Relaxed structures: Fd-3m NdPt2(110) on P3121 GeO2(10-10)

2 cells of NdPt2(110) on 3 of GeO2(10-10), with [1-10] along [0001]; the film is strained by +3.2% and −4.5% in the plane and +1.6% along its normal. The learned potential PET-MAD placed the film on the substrate, for up to three pairs of terminations. DFT then relaxed up to 6 Å on each side of the interface, with the rest of the substrate held and the rest of the film rigid, and the same atoms of each slab alone.

The interface (45 Ge, 20 Nd, 90 O and 40 Pt atoms), relaxed in r2SCAN+rVV10:
195
Lattice="0 5.6507 0 -14.7825 0 0 0 0 48" pbc="T T F"
O -11.332 0.461 6.838
O -6.404 0.461 6.838
O -1.477 0.461 6.838
O -10.786 3.271 6.801
O -5.859 3.271 6.801
O -0.931 3.271 6.801
Ge -10.633 1.807 7.736
Ge -5.705 1.807 7.736
Ge -0.778 1.807 7.736
Ge -11.415 4.598 7.733
Ge -6.487 4.598 7.733
Ge -1.56 4.598 7.733
O -13.909 1.37 8.086
O -8.982 1.37 8.086
O -4.054 1.37 8.086
O -13.06 4.316 8.216
O -8.132 4.316 8.216
O -3.205 4.316 8.216
Ge -13.865 5.572 9.101
Ge -8.937 5.572 9.101
Ge -4.01 5.572 9.101
O -11.32 2.228 9.28
O -6.392 2.228 9.28
O -1.465 2.228 9.28
O -10.558 4.963 9.261
O -5.631 4.963 9.261
O -0.703 4.963 9.261
O -13.168 0.395 10.609
O -8.24 0.395 10.609
O -3.313 0.395 10.609
Ge -12.126 1.8 10.757
Ge -7.198 1.8 10.757
Ge -2.271 1.8 10.757
O -13.073 3.216 11.106
O -8.146 3.216 11.106
O -3.218 3.216 11.106
O -11.023 1.395 12.06
O -6.095 1.395 12.06
O -1.168 1.395 12.06
O -10.414 4.255 12.412
O -5.486 4.255 12.412
O -0.559 4.255 12.412
Ge -13.682 3.767 12.646
Ge -8.755 3.767 12.646
Ge -3.827 3.767 12.646
Ge -11.219 0 13.103
Ge -6.291 0 13.103
Ge -1.364 0 13.103
O -12.877 5.162 13.337
O -7.95 5.162 13.337
O -3.022 5.162 13.337
O -13.487 2.372 13.689
O -8.559 2.372 13.689
O -3.632 2.372 13.689
O -10.592 0.488 14.657
O -5.665 0.488 14.657
O -0.737 0.488 14.657
Ge -14.519 1.884 15.008
Ge -9.591 1.884 15.008
Ge -4.664 1.884 15.008
O -10.592 3.279 15.36
O -5.665 3.279 15.36
O -0.737 3.279 15.36
O -13.487 1.395 16.328
O -8.559 1.395 16.328
O -3.632 1.395 16.328
O -12.877 4.255 16.68
O -7.95 4.255 16.68
O -3.022 4.255 16.68
Ge -11.219 3.767 16.914
Ge -6.291 3.767 16.914
Ge -1.364 3.767 16.914
Ge -13.682 0 17.37
Ge -8.755 0 17.37
Ge -3.827 0 17.37
O -10.414 5.162 17.605
O -5.486 5.162 17.605
O -0.559 5.162 17.605
O -11.023 2.372 17.956
O -6.095 2.372 17.956
O -1.168 2.372 17.956
O -13.056 0.488 18.924
O -8.129 0.488 18.924
O -3.201 0.488 18.924
Ge -12.055 1.884 19.276
Ge -7.128 1.884 19.276
Ge -2.2 1.884 19.276
O -13.056 3.279 19.628
O -8.129 3.279 19.628
O -3.201 3.279 19.628
O -11.023 1.395 20.595
O -6.095 1.395 20.595
O -1.168 1.395 20.595
O -10.414 4.255 20.947
O -5.486 4.255 20.947
O -0.559 4.255 20.947
Ge -13.682 3.767 21.181
Ge -8.755 3.767 21.181
Ge -3.827 3.767 21.181
Ge -11.204 0.004 21.638
Ge -6.294 0.001 21.635
Ge -1.368 5.637 21.617
O -12.879 5.188 21.798
O -7.95 5.177 21.831
O -3.028 5.174 21.844
O -13.48 2.356 22.207
O -8.585 2.444 22.325
O -3.753 2.43 22.293
O -10.478 0.405 23.166
O -5.718 0.525 23.2
O -0.753 0.477 23.186
Ge -14.621 1.946 23.453
O -0.92 3.34 23.49
Ge -4.864 1.998 23.567
Ge -9.525 1.795 23.66
O -10.723 2.986 24.135
O -5.883 3.336 24.068
O -12.71 4.865 24.598
O -8.488 1.34 24.968
O -3.857 1.664 24.95
O -13.874 1.769 25.018
Ge -1.34 3.976 25.043
O -2.975 4.619 25.052
Ge -11.402 3.981 25.359
Ge -6.357 3.742 25.717
O -7.958 4.342 25.665
Ge -13.419 0.213 25.911
O -0.201 4.88 26.015
Ge -3.555 0.32 26.104
O -1.506 2.629 26.17
O -10.445 5.236 26.173
Ge -8.726 0.2 26.363
O -5.216 4.988 26.478
O -5.891 2.48 26.851
O -12.152 3.362 26.859
Nd -3.556 3.067 27.167
Nd -14.342 2.724 27.41
Nd -5.925 0.797 28.397
Nd -11.594 5.042 28.459
Pt -8.892 0.795 28.674
Pt -9.04 3.532 28.918
Pt -1.538 0.727 29
Pt -1.658 3.633 29.16
Pt -14.277 4.894 29.914
Pt -3.627 2.047 30.028
Pt -10.685 1.944 30.244
Pt -7.316 4.88 30.319
Nd -0.465 2.044 31.319
Nd -7.983 2.051 31.416
Pt -12.603 3.462 31.43
Nd -2.705 4.971 31.381
Pt -12.596 0.596 31.509
Pt -5.367 0.668 31.52
Pt -5.315 3.487 31.515
Nd -9.944 4.845 31.525
Pt -14.526 4.872 32.831
Pt -3.439 2.054 32.859
Pt -10.884 2.055 32.957
Pt -7.081 4.87 32.989
Pt -8.988 0.634 34.245
Pt -1.596 0.634 34.245
Nd -13.602 2.047 34.247
Nd -6.211 2.047 34.247
Pt -8.992 3.459 34.246
Pt -1.601 3.459 34.246
Nd -11.768 4.87 34.248
Nd -4.376 4.87 34.248
Pt -10.836 2.042 35.637
Pt -3.445 2.042 35.637
Pt -14.534 4.871 35.634
Pt -7.142 4.871 35.634
Pt -12.685 0.632 36.991
Pt -5.294 0.632 36.991
Pt -12.686 3.459 36.99
Pt -5.295 3.459 36.99
Nd -7.969 2.047 37.188
Nd -0.578 2.047 37.188
Nd -10.017 4.873 37.185
Nd -2.626 4.873 37.185
Pt -10.869 2.045 38.374
Pt -3.478 2.045 38.374
Pt -14.508 4.87 38.368
Pt -7.117 4.87 38.368
Pt -8.992 0.638 39.767
Pt -1.601 0.638 39.767
Pt -8.992 3.463 39.764
Pt -1.6 3.463 39.764
Nd -13.915 2.058 40.829
Nd -6.523 2.058 40.829
Nd -11.467 4.882 40.815
Nd -4.075 4.882 40.815
Pt -11.067 2.056 41.018
Pt -3.676 2.056 41.018
Pt -14.313 4.882 41.013
Pt -6.921 4.882 41.013

The strained slab of Fd-3m NdPt2(110) alone (20 Nd and 40 Pt atoms), relaxed in r2SCAN+rVV10:
60
Lattice="0 5.6507 0 -14.7825 0 0 0 0 25.6" pbc="T T F"
Nd -13.799 2.062 6.769
Nd -6.408 2.062 6.768
Nd -11.621 4.888 6.779
Nd -4.231 4.887 6.782
Pt -9.011 0.647 7.18
Pt -1.62 0.647 7.181
Pt -9.013 3.472 7.18
Pt -1.621 3.472 7.181
Pt -11.122 2.059 7.897
Pt -3.731 2.059 7.896
Pt -14.298 4.884 7.916
Pt -6.908 4.883 7.918
Pt -12.688 0.633 9.538
Pt -5.298 0.635 9.538
Pt -12.707 3.459 9.538
Pt -5.313 3.461 9.539
Nd -8.078 2.049 9.649
Nd -0.686 2.048 9.649
Nd -9.929 4.874 9.65
Nd -2.538 4.874 9.651
Pt -10.854 2.057 10.925
Pt -3.462 2.056 10.925
Pt -14.542 4.882 10.924
Pt -7.151 4.881 10.924
Pt -8.999 0.645 12.315
Pt -1.608 0.645 12.315
Nd -13.614 2.057 12.318
Nd -6.223 2.057 12.318
Pt -9.003 3.47 12.317
Pt -1.612 3.47 12.317
Nd -11.779 4.88 12.318
Nd -4.388 4.88 12.318
Pt -10.847 2.053 13.708
Pt -3.456 2.053 13.708
Pt -14.545 4.881 13.705
Pt -7.154 4.881 13.705
Pt -12.696 0.643 15.062
Pt -5.305 0.643 15.062
Pt -12.698 3.469 15.06
Pt -5.306 3.469 15.06
Nd -7.98 2.058 15.259
Nd -0.589 2.058 15.259
Nd -10.028 4.884 15.256
Nd -2.637 4.884 15.256
Pt -10.88 2.055 16.445
Pt -3.489 2.055 16.445
Pt -14.519 4.881 16.439
Pt -7.128 4.881 16.439
Pt -9.004 0.649 17.838
Pt -1.612 0.649 17.838
Pt -9.003 3.473 17.835
Pt -1.612 3.473 17.835
Nd -13.926 2.069 18.9
Nd -6.535 2.069 18.9
Nd -11.478 4.893 18.886
Nd -4.087 4.893 18.886
Pt -11.079 2.066 19.089
Pt -3.688 2.066 19.089
Pt -14.324 4.892 19.084
Pt -6.933 4.892 19.084

The interface (45 Ge, 20 Nd, 90 O and 40 Pt atoms), relaxed in r2SCAN+rVV10:
195
Lattice="0 5.6507 0 -14.7825 0 0 0 0 48" pbc="T T F"
O -10.786 3.271 6.544
O -5.859 3.271 6.544
O -0.931 3.271 6.544
O -11.332 0.461 6.582
O -6.404 0.461 6.582
O -1.477 0.461 6.582
Ge -10.633 1.807 7.479
Ge -5.705 1.807 7.479
Ge -0.778 1.807 7.479
Ge -11.415 4.598 7.476
Ge -6.487 4.598 7.476
Ge -1.56 4.598 7.476
O -13.909 1.37 7.829
O -8.982 1.37 7.829
O -4.054 1.37 7.829
O -13.06 4.316 7.959
O -8.132 4.316 7.959
O -3.205 4.316 7.959
Ge -13.865 5.572 8.845
Ge -8.937 5.572 8.845
Ge -4.01 5.572 8.845
O -11.32 2.228 9.023
O -6.392 2.228 9.023
O -1.465 2.228 9.023
O -10.558 4.963 9.004
O -5.631 4.963 9.004
O -0.703 4.963 9.004
O -13.168 0.395 10.353
O -8.24 0.395 10.353
O -3.313 0.395 10.353
Ge -12.126 1.8 10.5
Ge -7.198 1.8 10.5
Ge -2.271 1.8 10.5
O -13.073 3.216 10.849
O -8.146 3.216 10.849
O -3.218 3.216 10.849
O -11.023 1.395 11.804
O -6.095 1.395 11.804
O -1.168 1.395 11.804
O -10.414 4.255 12.156
O -5.486 4.255 12.156
O -0.559 4.255 12.156
Ge -13.682 3.767 12.39
Ge -8.755 3.767 12.39
Ge -3.827 3.767 12.39
Ge -11.219 0 12.847
Ge -6.291 0 12.847
Ge -1.364 0 12.847
O -12.877 5.162 13.081
O -7.95 5.162 13.081
O -3.022 5.162 13.081
O -13.487 2.372 13.432
O -8.559 2.372 13.432
O -3.632 2.372 13.432
O -10.592 0.488 14.4
O -5.665 0.488 14.4
O -0.737 0.488 14.4
Ge -14.519 1.884 14.752
Ge -9.591 1.884 14.752
Ge -4.664 1.884 14.752
O -10.592 3.279 15.104
O -5.665 3.279 15.104
O -0.737 3.279 15.104
O -13.487 1.395 16.071
O -8.559 1.395 16.071
O -3.632 1.395 16.071
O -12.877 4.255 16.423
O -7.95 4.255 16.423
O -3.022 4.255 16.423
Ge -11.219 3.767 16.657
Ge -6.291 3.767 16.657
Ge -1.364 3.767 16.657
Ge -13.682 0 17.114
Ge -8.755 0 17.114
Ge -3.827 0 17.114
O -10.414 5.162 17.348
O -5.486 5.162 17.348
O -0.559 5.162 17.348
O -11.023 2.372 17.7
O -6.095 2.372 17.7
O -1.168 2.372 17.7
O -13.056 0.488 18.668
O -8.129 0.488 18.668
O -3.201 0.488 18.668
Ge -12.055 1.884 19.019
Ge -7.128 1.884 19.019
Ge -2.2 1.884 19.019
O -13.056 3.279 19.371
O -8.129 3.279 19.371
O -3.201 3.279 19.371
O -11.023 1.395 20.339
O -6.095 1.395 20.339
O -1.168 1.395 20.339
O -10.414 4.255 20.69
O -5.486 4.255 20.69
O -0.559 4.255 20.69
Ge -13.682 3.767 20.924
Ge -8.755 3.767 20.924
Ge -3.827 3.767 20.924
Ge -6.283 0.01 21.39
Ge -11.218 5.642 21.355
Ge -1.363 5.65 21.379
O -7.94 5.147 21.621
O -12.871 5.163 21.605
O -3.022 5.172 21.592
O -8.551 2.344 21.918
O -3.707 2.426 22.035
O -13.551 2.426 22.053
O -0.697 0.433 22.929
O -10.581 0.482 22.905
O -5.723 0.536 22.956
Ge -9.646 1.929 23.199
O -10.75 3.305 23.282
Ge -14.573 1.861 23.355
Ge -4.646 1.858 23.4
O -0.878 3.139 23.861
O -5.635 3.197 23.996
O -3.491 1.211 24.511
O -8.709 1.766 24.66
O -13.655 1.427 24.781
Ge -11.251 3.968 24.799
O -12.973 4.285 24.957
O -7.927 4.617 25.015
O -2.999 4.094 25.324
Ge -6.316 3.982 25.39
Ge -1.357 3.542 25.487
O -10.432 5.309 25.526
Ge -8.796 0.378 25.784
Ge -3.506 0.082 25.908
Ge -13.547 0.044 25.994
O -5.373 5.373 26.022
O -11.061 2.749 26.057
O -0.347 4.802 26.314
O -6.73 2.941 26.742
O -0.973 2.457 26.852
Nd -13.143 2.711 27.083
Nd -9.159 3.354 27.245
Pt -2.454 0.964 27.821
Nd -6.15 1.065 27.922
Pt -8.986 0.62 28.129
Nd -1.249 3.997 28.782
Pt -11.305 4.986 29.091
Pt -11.259 2.216 29.154
Pt -4.046 5.148 29.299
Pt -4.04 2.471 29.358
Pt -13.416 3.632 30.164
Pt -2.118 1.016 30.485
Pt -9.564 0.806 30.604
Pt -5.871 3.81 30.649
Nd -12.636 0.815 31.337
Nd -10.397 3.688 31.577
Nd -5.083 0.937 31.691
Pt -0.393 5.084 31.802
Pt -7.745 2.301 31.914
Pt -0.344 2.333 31.884
Nd -3.099 3.764 31.876
Pt -7.737 5.144 31.993
Pt -13.188 3.745 33.113
Pt -9.651 0.905 33.241
Pt -2.186 0.884 33.226
Pt -5.932 3.706 33.317
Nd -14.209 0.902 34.586
Nd -6.817 0.902 34.586
Pt -11.429 2.318 34.583
Pt -4.037 2.318 34.583
Nd -8.652 3.73 34.585
Nd -1.261 3.73 34.585
Pt -11.433 5.143 34.585
Pt -4.042 5.143 34.585
Pt -9.543 0.903 35.938
Pt -2.151 0.903 35.938
Pt -13.268 3.726 36.023
Pt -5.877 3.726 36.023
Nd -12.472 0.903 37.37
Nd -5.08 0.903 37.37
Pt -7.737 2.322 37.434
Pt -0.346 2.322 37.434
Nd -10.477 3.729 37.439
Nd -3.086 3.729 37.439
Pt -7.743 5.131 37.429
Pt -0.352 5.131 37.429
Pt -9.676 0.901 38.671
Pt -2.284 0.901 38.671
Pt -13.835 3.736 39.358
Pt -6.444 3.736 39.358
Pt -11.596 2.356 39.936
Pt -4.205 2.356 39.936
Pt -11.598 5.113 39.941
Pt -4.207 5.113 39.941
Nd -14.182 0.914 40.462
Nd -6.791 0.914 40.462
Nd -9.066 3.742 40.852
Nd -1.675 3.742 40.852
Pt -9.515 0.915 41.303
Pt -2.124 0.915 41.303

The strained slab of Fd-3m NdPt2(110) alone (20 Nd and 40 Pt atoms), relaxed in r2SCAN+rVV10:
60
Lattice="0 5.6507 0 -14.7825 0 0 0 0 26.88" pbc="T T F"
Pt -9.533 0.955 6.804
Pt -2.142 0.955 6.804
Nd -9.04 3.781 7.445
Nd -1.649 3.781 7.443
Nd -14.305 0.955 7.875
Nd -6.914 0.955 7.875
Pt -11.614 2.39 8.197
Pt -4.223 2.39 8.196
Pt -11.616 5.17 8.196
Pt -4.224 5.17 8.196
Pt -13.805 3.78 8.837
Pt -6.413 3.78 8.837
Pt -9.701 0.953 9.421
Pt -2.309 0.954 9.421
Nd -10.513 3.779 10.648
Nd -3.121 3.779 10.648
Nd -12.44 0.954 10.745
Nd -5.048 0.954 10.745
Pt -7.769 2.366 10.678
Pt -0.377 2.366 10.678
Pt -7.769 5.192 10.678
Pt -0.378 5.192 10.678
Pt -13.274 3.779 12.015
Pt -5.882 3.779 12.015
Pt -9.592 0.953 12.103
Pt -2.2 0.953 12.103
Nd -14.24 0.953 13.449
Nd -6.849 0.953 13.449
Pt -11.46 2.368 13.446
Pt -4.069 2.368 13.446
Nd -8.684 3.781 13.448
Nd -1.293 3.781 13.448
Pt -11.465 5.193 13.448
Pt -4.073 5.193 13.448
Pt -9.574 0.954 14.801
Pt -2.183 0.954 14.801
Pt -13.3 3.776 14.886
Pt -5.909 3.776 14.886
Nd -12.503 0.954 16.233
Nd -5.112 0.954 16.233
Pt -7.768 2.373 16.297
Pt -0.377 2.373 16.297
Nd -10.509 3.779 16.302
Nd -3.118 3.779 16.302
Pt -7.774 5.182 16.292
Pt -0.383 5.182 16.292
Pt -9.707 0.952 17.534
Pt -2.316 0.952 17.534
Pt -13.866 3.786 18.221
Pt -6.475 3.786 18.221
Pt -11.627 2.406 18.799
Pt -4.236 2.406 18.799
Pt -11.63 5.164 18.803
Pt -4.238 5.164 18.803
Nd -14.214 0.964 19.325
Nd -6.823 0.964 19.325
Nd -9.098 3.793 19.715
Nd -1.707 3.793 19.715
Pt -9.546 0.966 20.166
Pt -2.155 0.966 20.166

The interface (45 Ge, 20 Nd, 90 O and 40 Pt atoms), relaxed in r2SCAN+rVV10:
195
Lattice="0 5.6507 0 -14.7825 0 0 0 0 48" pbc="T T F"
O -11.332 0.461 6.989
O -6.404 0.461 6.989
O -1.477 0.461 6.989
O -10.786 3.271 6.951
O -5.859 3.271 6.951
O -0.931 3.271 6.951
Ge -10.633 1.807 7.886
Ge -5.705 1.807 7.886
Ge -0.778 1.807 7.886
Ge -11.415 4.598 7.884
Ge -6.487 4.598 7.884
Ge -1.56 4.598 7.884
O -13.909 1.37 8.237
O -8.982 1.37 8.237
O -4.054 1.37 8.237
O -13.06 4.316 8.367
O -8.132 4.316 8.367
O -3.205 4.316 8.367
Ge -13.865 5.572 9.252
Ge -8.937 5.572 9.252
Ge -4.01 5.572 9.252
O -11.32 2.228 9.43
O -6.392 2.228 9.43
O -1.465 2.228 9.43
O -10.558 4.963 9.412
O -5.631 4.963 9.412
O -0.703 4.963 9.412
O -13.168 0.395 10.76
O -8.24 0.395 10.76
O -3.313 0.395 10.76
Ge -12.126 1.8 10.907
Ge -7.198 1.8 10.907
Ge -2.271 1.8 10.907
O -13.073 3.216 11.256
O -8.146 3.216 11.256
O -3.218 3.216 11.256
O -11.023 1.395 12.211
O -6.095 1.395 12.211
O -1.168 1.395 12.211
O -10.414 4.255 12.563
O -5.486 4.255 12.563
O -0.559 4.255 12.563
Ge -13.682 3.767 12.797
Ge -8.755 3.767 12.797
Ge -3.827 3.767 12.797
Ge -11.219 0 13.254
Ge -6.291 0 13.254
Ge -1.364 0 13.254
O -12.877 5.162 13.488
O -7.95 5.162 13.488
O -3.022 5.162 13.488
O -13.487 2.372 13.84
O -8.559 2.372 13.84
O -3.632 2.372 13.84
O -10.592 0.488 14.808
O -5.665 0.488 14.808
O -0.737 0.488 14.808
Ge -14.519 1.884 15.159
Ge -9.591 1.884 15.159
Ge -4.664 1.884 15.159
O -10.592 3.279 15.511
O -5.665 3.279 15.511
O -0.737 3.279 15.511
O -13.487 1.395 16.479
O -8.559 1.395 16.479
O -3.632 1.395 16.479
O -12.877 4.255 16.83
O -7.95 4.255 16.83
O -3.022 4.255 16.83
Ge -11.219 3.767 17.065
Ge -6.291 3.767 17.065
Ge -1.364 3.767 17.065
Ge -13.682 0 17.521
Ge -8.755 0 17.521
Ge -3.827 0 17.521
O -10.414 5.162 17.756
O -5.486 5.162 17.756
O -0.559 5.162 17.756
O -11.023 2.372 18.107
O -6.095 2.372 18.107
O -1.168 2.372 18.107
O -13.056 0.488 19.075
O -8.129 0.488 19.075
O -3.201 0.488 19.075
Ge -12.055 1.884 19.427
Ge -7.128 1.884 19.427
Ge -2.2 1.884 19.427
O -13.056 3.279 19.778
O -8.129 3.279 19.778
O -3.201 3.279 19.778
O -11.023 1.395 20.746
O -6.095 1.395 20.746
O -1.168 1.395 20.746
O -10.414 4.255 21.098
O -5.486 4.255 21.098
O -0.559 4.255 21.098
Ge -13.682 3.767 21.332
Ge -8.755 3.767 21.332
Ge -3.827 3.767 21.332
Ge -11.214 0.004 21.783
Ge -6.285 5.65 21.788
Ge -1.356 5.643 21.753
O -12.879 5.186 21.959
O -7.942 5.163 22.011
O -3.005 5.158 22.022
O -13.437 2.421 22.427
O -8.606 2.396 22.417
O -3.677 2.418 22.443
O -0.601 0.449 23.238
O -5.595 0.433 23.325
O -10.601 0.458 23.351
Ge -14.559 1.917 23.658
Ge -4.717 1.883 23.743
O -0.977 3.199 23.744
Ge -9.538 1.8 23.776
O -5.855 3.162 24.099
O -10.62 3.121 24.222
O -8.476 1.212 25
O -12.899 4.549 24.953
O -3.683 1.41 25.107
O -13.731 1.644 25.201
Ge -1.531 3.892 25.227
O -3.278 4.178 25.295
Ge -11.329 3.98 25.527
Ge -6.404 3.628 25.698
O -8.083 4.062 25.692
O -0.796 5.39 25.655
Ge -13.842 5.645 26.006
O -5.655 5.204 26.172
Ge -3.892 5.641 26.175
Ge -8.594 0.055 26.4
O -10.429 5.258 26.384
O -1.282 2.793 26.567
O -5.718 2.494 26.843
O -11.802 3.114 27.017
Nd -14.05 2.641 27.625
Nd -3.404 2.84 27.598
Nd -6.167 0.718 28.349
Pt -10.451 2.196 28.342
Pt -3.154 0.06 28.41
Pt -13.956 5.488 28.36
Nd -11.196 5 28.753
Pt -8.317 3.596 29.538
Pt -8.771 0.751 29.639
Pt -1.225 4.029 29.614
Pt -1.083 1.22 29.666
Pt -5.504 3.218 29.805
Pt -3.117 2.485 30.825
Pt -10.367 2.503 30.978
Pt -6.776 5.218 31.029
Pt -14.024 5.323 30.961
Nd -7.489 2.379 31.998
Nd -0.057 2.52 32.038
Nd -2.279 5.342 31.953
Nd -9.52 5.234 32.195
Pt -4.864 1.061 32.329
Pt -12.201 3.893 32.329
Pt -12.195 1.048 32.352
Pt -4.821 3.885 32.388
Pt -10.373 2.464 33.657
Pt -2.981 2.464 33.657
Pt -14.066 5.287 33.66
Pt -6.675 5.287 33.66
Pt -8.522 1.053 35.047
Pt -1.131 1.053 35.047
Nd -13.137 2.466 35.049
Nd -5.746 2.466 35.049
Pt -8.527 3.878 35.048
Pt -1.135 3.878 35.048
Nd -11.302 5.289 35.05
Nd -3.911 5.289 35.05
Pt -10.388 2.462 36.464
Pt -2.997 2.462 36.464
Pt -14.05 5.289 36.462
Pt -6.659 5.289 36.462
Nd -7.56 2.464 37.801
Nd -0.169 2.464 37.801
Nd -9.498 5.289 37.797
Nd -2.106 5.289 37.797
Pt -12.217 1.049 37.915
Pt -4.826 1.049 37.915
Pt -12.223 3.875 37.913
Pt -4.832 3.875 37.913
Pt -13.763 5.288 39.632
Pt -6.372 5.288 39.632
Pt -10.713 2.466 39.666
Pt -3.322 2.466 39.666
Pt -8.536 1.053 40.308
Pt -1.145 1.053 40.308
Pt -8.536 3.878 40.309
Pt -1.145 3.878 40.309
Nd -13.345 2.464 40.849
Nd -5.953 2.464 40.849
Nd -11.136 5.292 40.836
Nd -3.744 5.292 40.836

The strained slab of Fd-3m NdPt2(110) alone (20 Nd and 40 Pt atoms), relaxed in r2SCAN+rVV10:
60
Lattice="0 5.6507 0 -14.7825 0 0 0 0 26.88" pbc="T T F"
Nd -13.534 2.2 7.126
Nd -6.142 2.2 7.127
Pt -13.89 5.025 7.385
Pt -6.499 5.025 7.385
Pt -10.717 2.2 7.588
Pt -3.326 2.2 7.588
Nd -11.28 5.025 8.523
Nd -3.888 5.025 8.523
Pt -8.448 0.788 8.672
Pt -1.056 0.788 8.672
Pt -8.449 3.611 8.673
Pt -1.058 3.61 8.673
Pt -10.179 2.197 10.144
Pt -2.788 2.197 10.144
Pt -13.964 5.024 10.064
Pt -6.572 5.024 10.064
Nd -14.656 2.199 11.116
Nd -7.265 2.199 11.117
Pt -12.026 0.761 11.444
Pt -4.635 0.761 11.444
Pt -12.024 3.635 11.442
Pt -4.633 3.635 11.442
Nd -9.279 5.024 11.394
Nd -1.888 5.024 11.395
Pt -10.199 2.198 12.787
Pt -2.808 2.198 12.787
Pt -13.892 5.02 12.79
Pt -6.501 5.02 12.79
Pt -8.348 0.787 14.177
Pt -0.957 0.787 14.177
Nd -12.963 2.2 14.18
Nd -5.572 2.2 14.18
Pt -8.353 3.612 14.179
Pt -0.961 3.612 14.179
Nd -11.128 5.022 14.18
Nd -3.737 5.022 14.18
Pt -10.214 2.196 15.595
Pt -2.823 2.196 15.595
Pt -13.876 5.023 15.592
Pt -6.485 5.023 15.592
Nd -14.778 2.198 16.932
Nd -7.386 2.198 16.932
Nd -9.324 5.023 16.928
Nd -1.933 5.023 16.928
Pt -12.044 0.783 17.045
Pt -4.652 0.783 17.045
Pt -12.049 3.609 17.044
Pt -4.658 3.609 17.044
Pt -10.539 2.2 18.797
Pt -3.148 2.2 18.797
Pt -13.589 5.022 18.763
Pt -6.198 5.022 18.763
Pt -8.362 0.787 19.439
Pt -0.971 0.787 19.439
Pt -8.363 3.612 19.439
Pt -0.971 3.612 19.439
Nd -13.171 2.198 19.98
Nd -5.779 2.198 19.98
Nd -10.962 5.026 19.967
Nd -3.571 5.026 19.967
